Relaxed structures: F-43m ZnTe(110) on Pm-3m BaSnO3(110)

3 cells of ZnTe(110) on 3 of BaSnO3(110), with [1-1-2] along [1-11]; the film is strained by −4.2% and −4.2% in the plane and +3.4% along its normal. The learned potential PET-MAD placed the film on the substrate, for up to three pairs of terminations. DFT then relaxed up to 6 Å on each side of the interface, with the rest of the substrate held and the rest of the film rigid, and the same atoms of each slab alone.

The interface (21 Ba, 63 O, 21 Sn, 27 Te and 27 Zn atoms), relaxed in r2SCAN+rVV10:
159
Lattice="4.1233 5.8312 0 -8.2465 5.8312 0 0 0 53.76" pbc="T T F"
O -6.184 4.471 6.953
O -2.061 4.47 6.953
O 2.063 4.471 6.953
Ba -4.122 5.684 7.962
Ba 0.001 5.684 7.962
Ba -4.122 11.515 7.962
O 0.001 2.621 8.105
O -4.122 8.452 8.105
O 0.001 8.452 8.105
Sn -2.06 2.974 8.203
Sn 2.063 2.974 8.203
Sn -2.06 8.805 8.203
O -6.185 7.136 9.401
O -2.061 7.136 9.401
O 2.062 7.136 9.401
O -2.065 4.23 9.774
O 2.058 4.23 9.774
O -2.065 10.061 9.774
O -0.001 0.017 11.033
Sn -6.185 5.826 11.037
O -4.124 5.848 11.033
Sn -2.062 5.826 11.037
O -0.001 5.848 11.033
Sn 2.061 5.826 11.037
Ba -0.002 2.889 11.083
Ba -4.126 8.72 11.083
Ba -0.003 8.72 11.083
O -2.062 1.458 12.505
O -6.185 4.373 12.505
O -2.062 4.373 12.505
O 2.062 4.373 12.505
O -6.185 7.289 12.505
O -2.062 7.289 12.505
Ba 0 0 13.963
O -4.123 2.916 13.963
Sn -2.062 2.916 13.963
O 0 2.916 13.963
Sn 2.062 2.916 13.963
Ba -4.123 5.831 13.963
Ba 0 5.831 13.963
O -4.123 8.747 13.963
Sn -2.062 8.747 13.963
O -2.062 1.458 15.421
O -6.185 4.373 15.421
O -2.062 4.373 15.421
O 2.062 4.373 15.421
O -6.185 7.289 15.421
O -2.062 7.289 15.421
O 0 0 16.879
Ba -4.123 2.916 16.879
Ba 0 2.916 16.879
Sn -6.185 5.831 16.879
O -4.123 5.831 16.879
Sn -2.062 5.831 16.879
O 0 5.831 16.879
Sn 2.062 5.831 16.879
Ba -4.123 8.747 16.879
O -2.062 1.458 18.337
O -6.185 4.373 18.337
O -2.062 4.373 18.337
O 2.062 4.373 18.337
O -6.185 7.289 18.337
O -2.062 7.289 18.337
Ba 0 0 19.794
O -4.123 2.916 19.794
Sn -2.062 2.916 19.794
O 0 2.916 19.794
Sn 2.062 2.916 19.794
Ba -4.123 5.831 19.794
Ba 0 5.831 19.794
O -4.123 8.747 19.794
Sn -2.062 8.747 19.794
O -2.062 1.458 21.252
O -6.185 4.373 21.252
O -2.062 4.373 21.252
O 2.062 4.373 21.252
O -6.185 7.289 21.252
O -2.062 7.289 21.252
Ba -0.057 2.9 22.731
O -8.232 5.849 22.711
Sn -6.175 5.828 22.69
O -4.119 5.832 22.711
Sn -2.073 5.81 22.747
O -0.024 5.778 22.738
Sn 2.056 5.833 22.681
Ba -4.087 8.722 22.666
Ba 0.011 8.713 22.749
O -2.045 10.141 24.035
O 2.103 4.383 24.134
O 2.002 7.226 24.148
O -2.117 4.344 24.272
O -6.138 7.168 24.283
O -2.043 7.223 24.267
O 0.101 2.783 25.521
Sn 2.09 2.958 25.524
Ba 4.067 5.836 25.542
O -4.117 8.642 25.505
Ba 0.018 5.823 25.594
Sn -2.109 8.904 25.618
Ba -4.07 5.799 25.662
Sn -2.064 2.863 25.835
O -0.177 8.557 25.847
O -6.196 4.782 26.771
O -2.03 4.902 27.139
O 2.071 4.077 27.166
Zn 1.171 3.253 28.602
Zn -6.606 4.845 28.639
Te -3.152 8.156 28.732
Te -0.069 0.944 28.832
Te -1.185 4.639 28.892
Zn -1.039 7.108 29.564
Te -5.077 5.447 30.893
Zn -2.811 4.279 31.037
Te 2.025 3.771 31.055
Zn 2.984 6.178 31.084
Zn -4.272 7.9 31.103
Te 0.766 7.596 31.24
Zn 0.724 3.246 33.267
Te -1.455 4.641 33.265
Zn -6.141 5.069 33.261
Zn -0.692 7.101 33.345
Te -2.881 8.454 33.264
Te 0.015 0.765 33.358
Te 1.998 3.636 35.522
Zn -2.733 4.151 35.523
Te -4.874 5.58 35.522
Zn 2.765 6.095 35.523
Te 0.624 7.524 35.522
Zn -4.107 8.039 35.523
Te -0.064 0.721 37.747
Zn 0.704 3.179 37.747
Te -1.438 4.608 37.747
Zn -6.169 5.123 37.747
Zn -0.671 7.067 37.747
Te -2.813 8.496 37.747
Te 1.998 3.636 39.971
Zn -2.733 4.151 39.971
Te -4.874 5.58 39.971
Zn 2.765 6.095 39.971
Te 0.624 7.524 39.971
Zn -4.107 8.039 39.971
Te -0.094 0.712 42.228
Zn 0.681 3.173 42.151
Te -1.468 4.6 42.228
Zn -6.191 5.117 42.151
Zn -0.693 7.061 42.151
Te -2.843 8.487 42.228
Te 1.995 3.64 44.356
Te -4.877 5.583 44.356
Te 0.621 7.527 44.356
Zn -2.709 4.164 44.535
Zn 2.788 6.108 44.535
Zn -4.084 8.051 44.535
Zn 0.229 3.016 46.093
Zn -6.643 4.96 46.093
Zn -1.145 6.904 46.093
Te -0.26 0.656 46.892
Te -1.634 4.544 46.892
Te -3.008 8.431 46.892

The strained slab of F-43m ZnTe(110) alone (27 Te and 27 Zn atoms), relaxed in r2SCAN+rVV10:
54
Lattice="4.1233 5.8312 0 -8.2465 5.8312 0 0 0 32" pbc="T T F"
Te -0.26 0.498 6.856
Te -1.635 4.385 6.856
Te -3.009 8.272 6.856
Zn 0.228 2.858 7.653
Zn -6.644 4.8 7.654
Zn -1.146 6.744 7.654
Zn -2.713 4.004 9.213
Zn 2.785 5.947 9.212
Zn -4.087 7.891 9.212
Te 1.992 3.479 9.391
Te -4.881 5.423 9.392
Te 0.618 7.367 9.392
Te -0.099 0.551 11.52
Te -1.473 4.438 11.521
Te -2.848 8.326 11.521
Zn 0.677 3.012 11.594
Zn -6.196 4.956 11.595
Zn -0.698 6.9 11.594
Te 1.992 3.475 13.774
Zn -2.739 3.99 13.775
Te -4.88 5.418 13.774
Zn 2.759 5.934 13.775
Te 0.617 7.362 13.774
Zn -4.113 7.877 13.775
Te -0.07 0.559 15.999
Zn 0.697 3.018 15.999
Te -1.444 4.447 15.999
Zn -6.175 4.962 15.999
Zn -0.677 6.905 15.999
Te -2.819 8.334 15.999
Te 1.992 3.475 18.223
Zn -2.739 3.99 18.223
Te -4.88 5.418 18.223
Zn 2.759 5.934 18.223
Te 0.617 7.362 18.223
Zn -4.113 7.877 18.223
Zn 0.675 3.012 20.402
Zn -6.197 4.955 20.402
Zn -0.699 6.899 20.402
Te -0.1 0.55 20.48
Te -1.475 4.438 20.48
Te -2.849 8.325 20.48
Te 1.989 3.478 22.608
Te -4.883 5.422 22.608
Te 0.615 7.365 22.608
Zn -2.715 4.002 22.787
Zn 2.782 5.946 22.787
Zn -4.09 7.89 22.787
Zn 0.223 2.854 24.345
Zn -6.649 4.798 24.345
Zn -1.151 6.742 24.345
Te -0.266 0.495 25.144
Te -1.64 4.382 25.144
Te -3.015 8.27 25.144
